Relaxed structures from a DFT study of these cases:
- tetrakis(dimethylamido)hafnium adsorbed on a full inhibitor layer of butanethiol (bound by BuSH + OH* → C4H9S* + H2O; 4.1 per nm²) on amorphous MoO3 with 4.1 OH per nm² (a model of molybdenum's native oxide)
- the reaction Hf(NMe2)4 → Hf(NMe2)3* + NMe2* (Hf(NMe2)4 = tetrakis(dimethylamido)hafnium) at a full inhibitor layer of butanethiol (bound by BuSH + OH* → C4H9S* + H2O; 4.1 per nm²) on amorphous MoO3 with 4.1 OH per nm² (a model of molybdenum's native oxide)
- the reaction [C4H9S]* + Hf(NMe2)4 → NMe2* + [C4H9S]Hf(NMe2)3 (Hf(NMe2)4 = tetrakis(dimethylamido)hafnium) at a full inhibitor layer of butanethiol (bound by BuSH + OH* → C4H9S* + H2O; 4.1 per nm²) on amorphous MoO3 with 4.1 OH per nm² (a model of molybdenum's native oxide)
- tetrakis(dimethylamido)hafnium adsorbed on a full inhibitor layer of butanethiol (bound by BuSH + OH* → C4H9S* + H2O; 4.1 per nm²), less one molecule per cell, on amorphous MoO3 with 4.1 OH per nm² (a model of molybdenum's native oxide)
- the reaction Hf(NMe2)4 → Hf(NMe2)3* + NMe2* (Hf(NMe2)4 = tetrakis(dimethylamido)hafnium) at a full inhibitor layer of butanethiol (bound by BuSH + OH* → C4H9S* + H2O; 4.1 per nm²), less one molecule per cell, on amorphous MoO3 with 4.1 OH per nm² (a model of molybdenum's native oxide)
- the reaction O-H* + Hf(NMe2)4 → O-Hf(NMe2)3* + HNMe2 (Hf(NMe2)4 = tetrakis(dimethylamido)hafnium) at a full inhibitor layer of butanethiol (bound by BuSH + OH* → C4H9S* + H2O; 4.1 per nm²), less one molecule per cell, on amorphous MoO3 with 4.1 OH per nm² (a model of molybdenum's native oxide)
- the reaction [C4H9S]* + Hf(NMe2)4 → NMe2* + [C4H9S]Hf(NMe2)3 (Hf(NMe2)4 = tetrakis(dimethylamido)hafnium) at a full inhibitor layer of butanethiol (bound by BuSH + OH* → C4H9S* + H2O; 4.1 per nm²), less one molecule per cell, on amorphous MoO3 with 4.1 OH per nm² (a model of molybdenum's native oxide)

They can include metastable forms and reference structures, such as a clean host or a free molecule. Learned potentials proposed many of the starting structures, and made any amorphous part.

A slab (C28H70HfMo24N4O70S5), relaxed in r2SCAN+rVV10 with the first 43 atoms held:
202
Lattice="13 0 0 -6.5 11.2583 0 0 0 32.5" pbc="T T F"
O -2.151 4.494 6
O -0.95 9.185 7.229
O 8.567 1.091 7.396
Mo -2.117 4.834 7.626
O -1.539 6.527 7.747
O 6.435 5.624 7.984
O 9.152 5.327 8.115
O -0.499 4.087 8.322
O 10.257 3.019 8.43
O 5.813 8.746 8.506
O 2.169 2.164 8.592
O 3.189 4.625 8.637
Mo -1.074 8.255 8.609
O 0.763 7.199 8.722
Mo 8.963 1.84 8.828
O 2.924 8.847 8.979
O 7.749 3.328 9.081
Mo 7.602 5.463 9.164
O -2.623 8.65 9.317
O 4.824 2.537 9.488
Mo 2.947 3.269 9.6
O 0.022 9.267 9.84
O 9.829 0.616 9.915
O -0.38 1.605 9.937
O 7.693 7.056 9.885
Mo 1.635 8.255 9.87
Mo -0.291 3.282 9.985
O -5.095 9.765 10.029
O 7.378 1.193 10.089
Mo 6.277 8.704 10.109
O -2.503 11.09 10.23
Mo 6.331 2.698 10.397
O 1.331 3.843 10.587
O 6.424 4.612 10.554
O -1.199 6.78 10.633
O 5.244 7.024 10.683
O 5.21 9.742 10.908
Mo -3.538 9.984 10.949
O 9.081 5.018 10.977
O -1.529 3.874 11.064
O 2.178 7.141 11.236
O 3.85 4.557 11.278
O 2.118 9.838 11.312
O 2.992 2.06 11.463
Mo 9.017 0.249 11.626
O 9.089 2.448 11.711
Mo 4.896 5.766 11.894
O -2.688 8.601 11.947
O 5.988 2.453 12.058
Mo 9.674 4.048 12.28
Mo -1.508 7.228 12.259
O 7.381 8.294 12.349
O -4.106 10.894 12.349
O 10.307 0.187 12.686
O 0.154 7.722 12.761
O 7.536 0.507 12.884
O -2.14 5.731 12.939
Mo 2.722 1.672 13.139
O 0.792 1.961 13.063
O 6.124 5.118 13.067
O 3.91 6.652 13.098
Mo 1.931 7.012 13.233
O 4.553 0.807 13.474
O 11.086 3.081 13.534
O 8.591 4.382 13.609
O 1.444 5.504 13.816
Mo 6.234 1.19 13.947
O 3.237 3.076 13.909
Mo 7.25 8.399 14.073
Mo -0.569 2.209 14.278
O -1.888 8.036 14.346
O 5.8 9.365 14.448
O 2.147 8.075 14.533
O 6.579 2.845 14.602
O 7.135 6.744 14.768
O 2.238 0.671 14.921
Mo 6.787 4.794 14.88
O -4.363 9.098 14.893
O 11.912 0.644 14.972
O 6.359 0.236 15.36
O 0.034 3.129 15.553
O 5.357 4.911 15.733
O 3.183 10.551 15.67
H -1.599 10.769 15.838
H 3.093 5.731 15.959
Mo -2.269 8.219 16.021
Mo 4.803 10.293 15.984
O 7.988 4.723 16.248
O -2.376 10.255 16.166
H 7.667 2.31 16.422
H 2.251 3.415 16.358
O -3.11 6.582 16.358
S 4.667 8.026 16.539
Mo -4.362 10.991 16.452
O -6.071 10.556 16.628
H 1.521 5.768 16.72
O -0.801 8.015 16.821
C 2.567 5.491 16.886
S 9.917 2.66 17.027
H 8.403 0.857 17.07
C 8.257 1.924 17.249
H 3.751 3.719 17.228
C 2.7 4.003 17.155
H 2.374 8.193 17.181
Mo 9.614 4.954 17.349
H 5.784 2.954 17.613
S -1.081 5.064 17.642
H 7.835 7.071 17.641
O 2.408 0.871 17.672
C 3.272 7.808 17.677
H 5.692 1.241 17.939
H 6.888 8.517 17.889
C 3.147 6.33 18.016
S -3.786 9.004 17.978
H 2.221 3.712 18.093
S 4.348 11.074 18.134
H -0.015 3.046 18.181
H 4.131 5.936 18.295
C 7.755 7.97 18.258
H -0.607 9.796 18.307
C 6.025 2.194 18.365
C 7.54 2.187 18.568
H 3.474 8.439 18.553
C -0.567 3.757 18.806
H -0.037 0.639 18.858
O 9.01 5.064 18.914
H 2.522 6.244 18.913
H 7.833 3.153 18.984
H 0.909 10.205 19.117
H 6.345 10.158 19.08
H -1.448 3.258 19.208
H -0.239 7.301 19.173
C 5.808 11.097 19.211
H 7.83 1.432 19.307
H 6.452 5.854 19.295
C -0.175 10.076 19.275
H 4.183 2.486 19.474
H 1.047 5.005 19.467
C 5.262 2.5 19.645
H 5.477 7.267 19.649
H -0.587 11.044 19.567
C 7.597 7.617 19.727
H 1.268 7.957 19.821
H 1.577 2.576 19.941
C 0.32 4.318 19.906
H 5.532 3.489 20.03
C 6.381 6.727 19.953
C 0.198 7.823 20.042
H 8.497 7.112 20.087
H 3.604 0.096 20.199
H -4.546 10.77 20.205
H 7.5 8.537 20.314
N -0.437 9.089 20.297
H 5.49 1.773 20.432
H -0.289 4.909 20.597
C 11.897 0.036 20.663
C 1.069 3.227 20.663
H 3.665 10.017 20.738
H 11.308 0.955 20.764
H 0.11 7.167 20.911
C -3.743 11.138 20.859
H 2.827 4.413 21.086
H 5.181 9.193 21.051
H 12.815 0.19 21.241
H 0.357 2.593 21.203
H 2.426 0.831 21.299
C 4.628 10.118 21.252
C 6.258 6.273 21.401
C 2.089 3.816 21.629
H 5.367 5.661 21.556
H 7.128 5.679 21.692
H -2.471 7.101 21.836
N -3.389 10.176 21.881
Hf -1.451 9.596 22.034
H 7.854 0.797 22.133
H 6.198 7.128 22.08
H 2.629 3.04 22.174
H -5.355 9.466 22.221
H 1.357 10.297 22.319
H 1.607 4.468 22.362
H -1.357 6.035 22.699
C 0.968 11.227 22.747
H 5.81 2.062 22.779
C -2.031 6.896 22.824
C -4.493 9.884 22.764
C 4.408 10.27 22.751
N -0.482 11.215 22.777
H 3.869 11.193 22.975
H 3.83 9.439 23.16
H 4.385 1.151 23.313
C 5.476 1.175 23.338
N -1.336 8.063 23.338
H 5.362 10.308 23.282
H -4.85 10.793 23.276
H -2.857 6.583 23.481
H -4.198 9.162 23.529
H 7.895 0.077 23.754
H 5.791 1.313 24.382
H 0.007 7.017 24.588
C -0.729 7.835 24.626
H -0.217 8.736 24.965
H -1.476 7.562 25.385

A slab (C20H46Mo24O70S5), relaxed in r2SCAN+rVV10 with the first 43 atoms held:
165
Lattice="13 0 0 -6.5 11.2583 0 0 0 30" pbc="T T F"
O -2.151 4.494 6
O -0.95 9.185 7.229
O 8.567 1.091 7.396
Mo -2.117 4.834 7.626
O -1.539 6.527 7.747
O 6.435 5.624 7.984
O 9.152 5.327 8.115
O -0.499 4.087 8.322
O 10.257 3.019 8.43
O 5.813 8.746 8.506
O 2.169 2.164 8.592
O 3.189 4.625 8.637
Mo -1.074 8.255 8.609
O 0.763 7.199 8.722
Mo 8.963 1.84 8.828
O 2.924 8.847 8.979
O 7.749 3.328 9.081
Mo 7.602 5.463 9.164
O -2.623 8.65 9.317
O 4.824 2.537 9.488
Mo 2.947 3.269 9.6
O 0.022 9.267 9.84
O 9.829 0.616 9.915
O -0.38 1.605 9.937
O 7.693 7.056 9.885
Mo 1.635 8.255 9.87
Mo -0.291 3.282 9.985
O -5.095 9.765 10.029
O 7.378 1.193 10.089
Mo 6.277 8.704 10.109
O -2.503 11.09 10.23
Mo 6.331 2.698 10.397
O 1.331 3.843 10.587
O 6.424 4.612 10.554
O -1.199 6.78 10.633
O 5.244 7.024 10.683
O 5.21 9.742 10.908
Mo -3.538 9.984 10.949
O 9.081 5.018 10.977
O -1.529 3.874 11.064
O 2.178 7.141 11.236
O 3.85 4.557 11.278
O 2.118 9.838 11.312
O 2.993 2.059 11.456
Mo 9.02 0.248 11.626
O 9.092 2.447 11.716
Mo 4.897 5.765 11.894
O -2.686 8.608 11.967
O 5.986 2.454 12.057
Mo 9.673 4.049 12.283
Mo -1.508 7.231 12.258
O -4.113 10.899 12.341
O 7.36 8.284 12.354
O 10.308 0.183 12.687
O 0.152 7.731 12.757
O 7.534 0.501 12.878
O -2.146 5.739 12.942
Mo 2.723 1.678 13.135
O 0.806 2.005 13.07
O 6.118 5.113 13.074
O 3.91 6.653 13.096
Mo 1.933 7.017 13.223
O 4.555 0.793 13.461
O 11.09 3.103 13.544
O 8.588 4.388 13.608
O 1.438 5.511 13.805
Mo 6.23 1.182 13.938
O 3.271 3.073 13.899
Mo 7.236 8.391 14.079
Mo -0.555 2.244 14.292
O -1.862 8.019 14.402
O 2.141 8.094 14.514
O 5.789 9.356 14.467
O 6.584 2.838 14.595
O 7.102 6.739 14.785
O 2.234 0.664 14.899
O 11.938 0.666 14.95
Mo 6.778 4.783 14.889
O -4.369 9.086 14.881
O 6.358 0.231 15.352
O 0.029 3.154 15.583
O 3.197 10.626 15.637
O 5.347 4.874 15.743
H -1.6 10.779 15.871
H 3.203 5.853 16.016
Mo 4.801 10.316 15.983
Mo -2.254 8.235 16.07
O 7.99 4.726 16.234
O -2.389 10.263 16.166
H 2.636 3.522 16.264
H 7.667 2.258 16.39
H 1.498 5.784 16.387
O -3.1 6.574 16.403
Mo -4.374 10.998 16.44
S 4.549 8.08 16.606
O -6.082 10.553 16.607
C 2.492 5.608 16.809
O -0.809 8.053 16.907
H 2.215 8.394 16.93
S 9.909 2.678 16.974
H 8.454 0.84 17.061
C 8.267 1.903 17.224
C 2.666 4.139 17.162
Mo 9.636 4.952 17.362
O 2.384 0.894 17.642
H 5.613 1.932 17.59
H 7.82 7.076 17.566
C 3.007 7.992 17.569
H 3.629 3.967 17.653
H 1.883 3.768 17.825
S -1.091 5.084 17.778
H 6.854 8.511 17.798
C 2.729 6.555 17.982
S -3.832 9.014 17.98
S 4.379 11.169 18.114
C 7.708 7.964 18.192
H 6.206 0.45 18.313
H -0.384 2.949 18.413
H 3.13 8.664 18.426
C 6.134 1.532 18.469
C 7.537 2.143 18.53
H 3.561 6.186 18.593
H 1.848 6.586 18.635
H 7.443 3.215 18.723
H 0.033 0.544 18.913
O 8.957 5.012 18.895
C -0.723 3.798 19.02
H 6.284 10.067 19.036
H 6.327 5.858 19.074
C 5.816 11.034 19.213
H 8.105 1.719 19.365
H -1.64 3.505 19.531
H 1.128 4.802 19.46
H 5.365 7.265 19.467
H 4.308 1.415 19.629
C 7.483 7.579 19.646
C 5.313 1.832 19.715
C 6.247 6.694 19.779
H 1.398 2.374 19.943
H 5.215 2.911 19.863
C 0.355 4.248 19.995
H 8.359 7.054 20.033
H 7.364 8.482 20.257
H 5.782 1.416 20.61
H 3.586 10.017 20.589
C 1.011 3.065 20.701
H -0.078 4.94 20.725
C 5.393 11.178 20.667
H 11.379 0.876 20.814
H 2.914 4.034 21.031
H 5.022 9.085 20.961
C 6.059 6.161 21.191
C 4.517 10.036 21.165
H 0.261 2.514 21.278
H 5.154 5.556 21.272
H 6.31 11.224 21.267
H 6.907 5.537 21.483
C 2.15 3.508 21.609
H 5.981 6.977 21.916
H 2.63 2.656 22.093
H 1.795 4.185 22.389
C 4.202 10.146 22.65
H 3.672 11.075 22.87
H 3.578 9.318 22.987
H 5.118 10.139 23.246

A slab (C20H46Mo24O70S5), relaxed in r2SCAN+rVV10 with the first 43 atoms held:
165
Lattice="13 0 0 -6.5 11.2583 0 0 0 30" pbc="T T F"
O -2.151 4.494 6
O -0.95 9.185 7.229
O 8.567 1.091 7.396
Mo -2.117 4.834 7.626
O -1.539 6.527 7.747
O 6.435 5.624 7.984
O 9.152 5.327 8.115
O -0.499 4.087 8.322
O 10.257 3.019 8.43
O 5.813 8.746 8.506
O 2.169 2.164 8.592
O 3.189 4.625 8.637
Mo -1.074 8.255 8.609
O 0.763 7.199 8.722
Mo 8.963 1.84 8.828
O 2.924 8.847 8.979
O 7.749 3.328 9.081
Mo 7.602 5.463 9.164
O -2.623 8.65 9.317
O 4.824 2.537 9.488
Mo 2.947 3.269 9.6
O 0.022 9.267 9.84
O 9.829 0.616 9.915
O -0.38 1.605 9.937
O 7.693 7.056 9.885
Mo 1.635 8.255 9.87
Mo -0.291 3.282 9.985
O -5.095 9.765 10.029
O 7.378 1.193 10.089
Mo 6.277 8.704 10.109
O -2.503 11.09 10.23
Mo 6.331 2.698 10.397
O 1.331 3.843 10.587
O 6.424 4.612 10.554
O -1.199 6.78 10.633
O 5.244 7.024 10.683
O 5.21 9.742 10.908
Mo -3.538 9.984 10.949
O 9.081 5.018 10.977
O -1.529 3.874 11.064
O 2.178 7.141 11.236
O 3.85 4.557 11.278
O 2.118 9.838 11.312
O 3.021 2.059 11.46
Mo 9.018 0.25 11.63
O 9.088 2.453 11.743
Mo 4.888 5.772 11.89
O -2.716 8.584 11.946
O 5.996 2.456 12.061
Mo 9.667 4.061 12.299
Mo -1.507 7.238 12.257
O 7.262 8.302 12.371
O -4.097 10.881 12.355
O 10.307 0.191 12.691
O 0.154 7.763 12.745
O 7.527 0.495 12.879
O 0.763 1.87 12.918
O -2.129 5.744 12.946
Mo 2.698 1.652 13.123
O 6.114 5.084 13.051
O 3.927 6.68 13.091
Mo 1.964 7.164 13.232
O 4.552 0.853 13.513
O 11.11 3.121 13.55
O 8.59 4.425 13.622
O 3.111 3.07 13.928
Mo 6.248 1.192 13.961
O 1.504 5.755 14.04
Mo 7.126 8.422 14.095
Mo -0.506 2.224 14.201
O -1.872 8.058 14.354
O 2.246 8.401 14.353
O 5.706 9.423 14.509
O 6.635 2.836 14.63
O 6.923 6.773 14.784
O 2.167 0.625 14.876
Mo 6.684 4.794 14.877
O -4.437 9.054 14.877
O 11.952 0.755 15.058
O 0.284 3.176 15.342
O 6.368 0.224 15.364
O 5.225 4.824 15.68
O 3.177 10.825 15.718
H -1.637 10.769 15.841
Mo -2.279 8.223 16.026
Mo 4.756 10.403 16.047
O -2.419 10.249 16.14
O 7.866 4.824 16.249
O -3.154 6.58 16.293
H 3.171 5.86 16.38
Mo -4.409 10.971 16.428
O 6.893 10.517 16.64
S 4.392 8.193 16.694
H 1.509 5.56 16.784
H 2.031 8.418 16.755
H 7.459 1.506 16.858
O -0.842 7.987 16.864
S 9.54 2.61 16.954
S -1.118 4.849 17.1
H 2.836 3.512 17.215
Mo 9.587 4.928 17.23
C 2.505 5.661 17.224
H 7.872 7.009 17.458
C 2.77 8.191 17.529
O 2.371 0.876 17.615
C 7.887 2.141 17.636
H 7.29 3.05 17.705
H 6.857 8.399 17.711
H -1.031 2.628 17.906
H 0.558 3.403 17.854
C 2.948 4.366 17.887
S -3.852 8.968 17.95
C 7.719 7.869 18.109
C -0.477 3.537 18.171
H 4.002 4.427 18.175
C 2.528 6.845 18.191
H 2.779 9.018 18.246
S 4.462 11.17 18.243
H 1.573 6.915 18.726
H 8.39 0.431 18.845
H 2.376 4.159 18.797
O 9.19 5.052 18.854
C 7.901 1.401 18.963
H 6.597 5.559 18.971
H 3.298 6.683 18.955
H 5.699 9.306 18.958
H 6.849 1.188 19.194
H 5.446 6.852 19.198
H 6.628 10.791 19.191
C 5.646 10.333 19.327
C 7.488 7.427 19.546
C 6.355 6.409 19.619
C -0.582 3.818 19.658
H 9.587 2.351 19.884
H -1.629 3.984 19.933
H -0.042 4.74 19.901
H 8.403 6.991 19.953
H -0.516 1.734 20.125
C 8.533 2.164 20.117
H 1.044 2.517 20.21
H 8.063 3.148 20.207
H 7.255 8.296 20.171
C -0.015 2.649 20.456
H 3.144 9.725 20.485
H 4.274 8.398 20.651
C 5.186 10.338 20.78
C 6.097 5.921 21.036
C 4.023 9.39 21.046
H 11.424 0.093 21.103
H 5.276 5.202 21.068
H 8.887 0.423 21.354
C 8.419 1.407 21.431
H 6.986 5.434 21.446
H 6.044 10.036 21.394
H 7.373 1.25 21.707
H 5.841 6.751 21.7
C -0.195 2.821 21.957
H 8.902 1.944 22.249
H -1.254 2.909 22.214
H 0.306 3.725 22.312
H 0.215 1.974 22.509
C 3.686 9.282 22.526
H 2.839 8.616 22.696
H 3.432 10.259 22.945
H 4.536 8.893 23.092

A slab (C28H70HfMo24N4O70S5), relaxed in r2SCAN+rVV10 with the first 43 atoms held:
202
Lattice="13 0 0 -6.5 11.2583 0 0 0 32.5" pbc="T T F"
O -2.151 4.494 6
O -0.95 9.185 7.229
O 8.567 1.091 7.396
Mo -2.117 4.834 7.626
O -1.539 6.527 7.747
O 6.435 5.624 7.984
O 9.152 5.327 8.115
O -0.499 4.087 8.322
O 10.257 3.019 8.43
O 5.813 8.746 8.506
O 2.169 2.164 8.592
O 3.189 4.625 8.637
Mo -1.074 8.255 8.609
O 0.763 7.199 8.722
Mo 8.963 1.84 8.828
O 2.924 8.847 8.979
O 7.749 3.328 9.081
Mo 7.602 5.463 9.164
O -2.623 8.65 9.317
O 4.824 2.537 9.488
Mo 2.947 3.269 9.6
O 0.022 9.267 9.84
O 9.829 0.616 9.915
O -0.38 1.605 9.937
O 7.693 7.056 9.885
Mo 1.635 8.255 9.87
Mo -0.291 3.282 9.985
O -5.095 9.765 10.029
O 7.378 1.193 10.089
Mo 6.277 8.704 10.109
O -2.503 11.09 10.23
Mo 6.331 2.698 10.397
O 1.331 3.843 10.587
O 6.424 4.612 10.554
O -1.199 6.78 10.633
O 5.244 7.024 10.683
O 5.21 9.742 10.908
Mo -3.538 9.984 10.949
O 9.081 5.018 10.977
O -1.529 3.874 11.064
O 2.178 7.141 11.236
O 3.85 4.557 11.278
O 2.118 9.838 11.312
O 3.01 2.067 11.46
Mo 9.003 0.25 11.625
O 9.081 2.454 11.716
Mo 4.914 5.751 11.893
O -2.751 8.561 11.91
O 5.984 2.456 12.057
Mo 9.674 4.047 12.28
Mo -1.514 7.236 12.257
O 7.279 8.261 12.378
O -4.085 10.897 12.366
O 10.297 0.203 12.682
O 0.157 7.713 12.744
O 7.5 0.493 12.841
O 0.777 2.002 12.991
O -2.137 5.752 12.959
Mo 2.704 1.681 13.124
O 6.093 5.066 13.119
O 3.922 6.643 13.084
Mo 1.934 7.004 13.203
O 11.088 3.095 13.542
O 4.521 0.838 13.587
O 8.588 4.402 13.598
O 1.446 5.498 13.793
O 3.192 3.082 13.918
Mo 6.247 1.144 13.99
Mo 7.113 8.382 14.095
Mo -0.538 2.25 14.27
O -1.863 8.226 14.253
O 5.67 9.361 14.449
O 2.146 8.097 14.479
O 6.652 2.8 14.662
O 7.006 6.744 14.804
O 1.977 0.767 14.923
Mo 6.798 4.728 14.908
O -4.512 9.137 14.916
O 11.898 0.728 15.024
O 6.487 0.172 15.343
O 3.091 10.693 15.392
O 0.07 3.212 15.512
O 5.407 4.803 15.831
Mo -2.383 8.551 15.869
Mo 4.631 10.345 15.907
H 3.233 5.767 16.037
O -2.655 10.409 15.999
O 8.081 4.773 16.199
O -3.216 6.833 16.167
H 1.509 5.659 16.278
H 2.692 3.435 16.354
Mo -4.498 11.02 16.392
S 4.394 8.112 16.595
O 6.819 10.55 16.645
H 2.021 8.254 16.692
C 2.469 5.537 16.784
O -0.995 8.383 16.821
H 6.207 1.587 17.19
C 2.655 4.096 17.221
Mo 9.683 5.319 17.263
C 2.78 7.971 17.425
H 4.518 2.049 17.456
S 10.134 3.016 17.462
S -1.02 5.594 17.519
H -1.716 11.001 17.462
O 2.401 0.843 17.726
H 8.323 1.533 17.731
H 3.59 3.986 17.777
H 7.633 7.267 17.792
C 5.392 1.592 17.915
H 1.842 3.737 17.857
C 2.586 6.547 17.922
H 7.806 3.172 18.11
H 6.748 8.752 18.054
S -3.92 9.129 18.075
H 0.571 10.821 18.103
S 4.064 11.007 18.067
H 2.763 8.713 18.227
N 5.06 0.214 18.329
C 8.595 2.438 18.278
C 7.581 8.159 18.417
H 1.678 6.54 18.541
H 3.418 6.273 18.582
H 0.496 1.797 18.651
H 5.678 2.181 18.785
O 9.093 5.638 18.798
C -0.252 10.752 18.823
H 4.916 9.008 18.94
H 0.498 4.63 19.034
H -0.495 9.7 18.96
H -1.092 3.848 19.114
C -0.576 4.815 19.094
C 4.925 10.036 19.322
H 5.969 10.361 19.379
H 6.567 5.87 19.482
Hf 3.107 0.218 19.719
H 12.188 1.248 19.704
C 0.238 1.586 19.689
H 5.376 7.125 19.731
C 8.764 2.125 19.759
H 0.065 11.169 19.778
H 9.603 1.435 19.881
C 7.428 7.794 19.886
H -2.177 8.458 19.918
H 2.219 10.03 19.946
H 7.87 1.572 20.072
C 6.337 6.748 20.097
H 0.249 2.532 20.25
H 2.256 3.136 20.193
N 1.14 0.632 20.285
H 3.821 3.947 20.261
C -0.909 5.654 20.317
H -1.975 5.902 20.319
H -0.366 6.603 20.261
H 8.372 7.398 20.267
H 9.851 3.865 20.401
H 2.849 8.491 20.506
H 7.211 8.7 20.466
H 8.12 4.01 20.579
N 3.868 1.873 20.675
C 3.206 3.159 20.726
C 8.955 3.311 20.691
C 2.822 9.564 20.732
C 4.236 10.129 20.68
H 5.814 2.696 20.879
C -2.153 8.791 20.955
H 4.22 11.171 21.016
N -2.678 10.13 21.109
H -1.11 8.736 21.308
H 5.652 0.991 21.359
C 5.143 1.957 21.35
H 4.869 9.591 21.397
H 0.521 4.681 21.603
C -0.546 4.93 21.612
C 6.208 6.338 21.558
H -2.723 8.062 21.553
C 0.804 0.455 21.689
H -1.084 3.976 21.656
H 5.433 5.58 21.695
H 12.735 0.253 21.821
H 3.013 3.473 21.765
H 7.15 5.924 21.929
C 9.071 2.864 22.142
H 1.148 9.379 22.106
C 2.158 9.795 22.082
H -5.146 10.88 22.126
H 5.955 7.195 22.188
H 1.03 1.361 22.276
H 9.915 2.18 22.275
H 2.082 10.865 22.298
H 5.02 2.278 22.398
H 8.168 2.338 22.465
C -2.615 10.485 22.519
H 3.535 0.244 22.692
H 9.222 3.711 22.814
C -0.875 5.758 22.847
H -0.334 6.708 22.838
H -1.942 5.989 22.888
H 2.729 9.334 22.891
H -1.584 10.409 22.9
H -3.229 9.803 23.127
H -0.61 5.23 23.764

A slab (C26H63HfMo24N3O70S5), relaxed in r2SCAN+rVV10 with the first 43 atoms held:
192
Lattice="13 0 0 -6.5 11.2583 0 0 0 32.5" pbc="T T F"
O -2.151 4.494 6
O -0.95 9.185 7.229
O 8.567 1.091 7.396
Mo -2.117 4.834 7.626
O -1.539 6.527 7.747
O 6.435 5.624 7.984
O 9.152 5.327 8.115
O -0.499 4.087 8.322
O 10.257 3.019 8.43
O 5.813 8.746 8.506
O 2.169 2.164 8.592
O 3.189 4.625 8.637
Mo -1.074 8.255 8.609
O 0.763 7.199 8.722
Mo 8.963 1.84 8.828
O 2.924 8.847 8.979
O 7.749 3.328 9.081
Mo 7.602 5.463 9.164
O -2.623 8.65 9.317
O 4.824 2.537 9.488
Mo 2.947 3.269 9.6
O 0.022 9.267 9.84
O 9.829 0.616 9.915
O -0.38 1.605 9.937
O 7.693 7.056 9.885
Mo 1.635 8.255 9.87
Mo -0.291 3.282 9.985
O -5.095 9.765 10.029
O 7.378 1.193 10.089
Mo 6.277 8.704 10.109
O -2.503 11.09 10.23
Mo 6.331 2.698 10.397
O 1.331 3.843 10.587
O 6.424 4.612 10.554
O -1.199 6.78 10.633
O 5.244 7.024 10.683
O 5.21 9.742 10.908
Mo -3.538 9.984 10.949
O 9.081 5.018 10.977
O -1.529 3.874 11.064
O 2.178 7.141 11.236
O 3.85 4.557 11.278
O 2.118 9.838 11.312
O 3.066 2.06 11.477
Mo 9.016 0.253 11.634
O 9.094 2.448 11.75
Mo 4.886 5.776 11.886
O -2.755 8.554 11.91
O 5.988 2.451 12.058
Mo 9.664 4.061 12.306
Mo -1.518 7.23 12.259
O 7.214 8.288 12.381
O -4.075 10.867 12.387
O 10.312 0.188 12.689
O 0.149 7.755 12.739
O 7.534 0.504 12.886
O 0.823 1.82 12.931
O -2.118 5.727 12.94
O 6.141 5.106 13.029
Mo 2.764 1.62 13.123
O 3.926 6.677 13.09
Mo 1.943 7.13 13.218
O 11.151 3.117 13.535
O 4.558 0.793 13.579
O 8.597 4.415 13.636
O 1.492 5.678 13.948
Mo 6.269 1.167 14.013
O 3.136 3.027 13.967
Mo 7.045 8.431 14.098
Mo -0.445 2.257 14.189
O -1.907 8.078 14.269
O 2.22 8.318 14.396
O 5.645 9.469 14.471
O 6.557 2.859 14.654
O 6.817 6.808 14.799
Mo 6.565 4.782 14.876
O -4.511 9.085 14.898
O 2.156 0.668 15.044
O 12.029 0.819 15.11
O 0.367 3.245 15.281
O 6.512 0.252 15.401
O 5.072 4.878 15.609
O 3.178 10.924 15.634
Mo -2.356 8.239 15.934
Mo 4.736 10.484 16.013
O -3.284 6.545 16.054
H 2.866 6.244 16.171
O -2.554 10.095 16.161
O 7.698 4.847 16.272
Mo -4.363 10.797 16.4
H 1.2 5.939 16.562
O 6.922 10.421 16.627
S 4.293 8.313 16.72
H 1.967 8.781 16.701
H 2.521 3.856 16.808
O -0.952 7.878 16.795
S -1.211 4.829 16.93
S 9.379 2.664 16.959
C 2.199 5.99 17
Mo 9.51 5.008 17.107
H 7.314 1.552 17.258
H 7.557 6.859 17.442
C 2.647 8.444 17.49
C 2.634 4.648 17.551
H 6.674 8.337 17.707
H 0.359 3.306 17.766
H 3.688 4.691 17.838
O 2.536 0.429 17.902
C 7.83 2.285 17.884
H 7.222 3.191 17.911
S -4.001 8.649 18.026
H -1.294 2.752 18.079
C -0.62 3.614 18.136
C 2.251 7.095 18.056
C 7.457 7.707 18.12
S 10.999 0.029 18.208
H 2.712 9.232 18.248
H 0.158 9.439 18.205
H 3.798 2.418 18.423
H 2.068 4.375 18.446
H 1.271 7.213 18.535
H -0.308 11.086 18.629
O 9.225 5.266 18.741
H 2.954 6.82 18.852
H 5.416 9.241 18.894
H 6.262 5.368 18.958
H 5.117 6.687 19.006
C -0.182 10.079 19.026
H 8.583 0.772 19.207
H -0.95 7.571 19.177
H 6.568 10.551 19.181
C 8.058 1.728 19.282
C 5.521 10.257 19.29
C 4.194 2.529 19.43
H 5.208 2.959 19.359
C 5.972 6.255 19.536
C 7.128 7.248 19.529
C -0.538 4.156 19.552
H 0.123 5.03 19.573
N -1.428 9.586 19.578
Hf -3.109 10.721 19.6
H 7.066 1.499 19.686
H 9.772 2.899 19.824
H 0.611 10.109 19.792
H -1.524 4.502 19.88
H 3.577 3.273 19.958
H 8.007 6.782 19.981
C -1.297 8.207 20.002
N 4.204 1.263 20.117
H 0.959 2.734 20.143
H 6.881 8.117 20.148
C 8.797 2.638 20.248
H -2.25 7.8 20.342
H 8.253 3.582 20.358
H -0.685 2.224 20.483
C -0.012 3.091 20.508
H 3.739 8.621 20.508
H 2.93 10.173 20.45
C 5.061 10.294 20.739
H -0.576 8.113 20.83
H 4.732 5.152 20.941
C 5.568 5.854 20.946
C 3.717 9.616 20.97
H 11.539 0.065 21.113
H 5.829 9.776 21.325
N -4.205 10.37 21.285
C 4.78 1.394 21.441
H 5.797 1.811 21.397
H 9.558 1.054 21.506
H 1.843 1.153 21.517
H 6.4 5.378 21.472
H 5.267 6.729 21.529
H -3.878 8.297 21.469
C 8.993 1.982 21.607
H 4.839 0.425 21.946
C 0.119 3.61 21.933
H 0.822 4.446 21.979
C -4.263 9.138 22.045
C 1.755 0.214 22.064
H 8.037 1.731 22.073
H 4.186 2.071 22.075
H 0.695 0.058 22.303
H 9.539 2.633 22.294
H -0.844 3.967 22.306
H 7.705 8.887 22.335
C 3.371 9.488 22.446
H 0.475 2.836 22.616
H 2.396 9.019 22.587
H 3.344 10.466 22.932
H 2.29 0.325 23.019
H 4.114 8.88 22.97
H -3.677 9.214 22.974
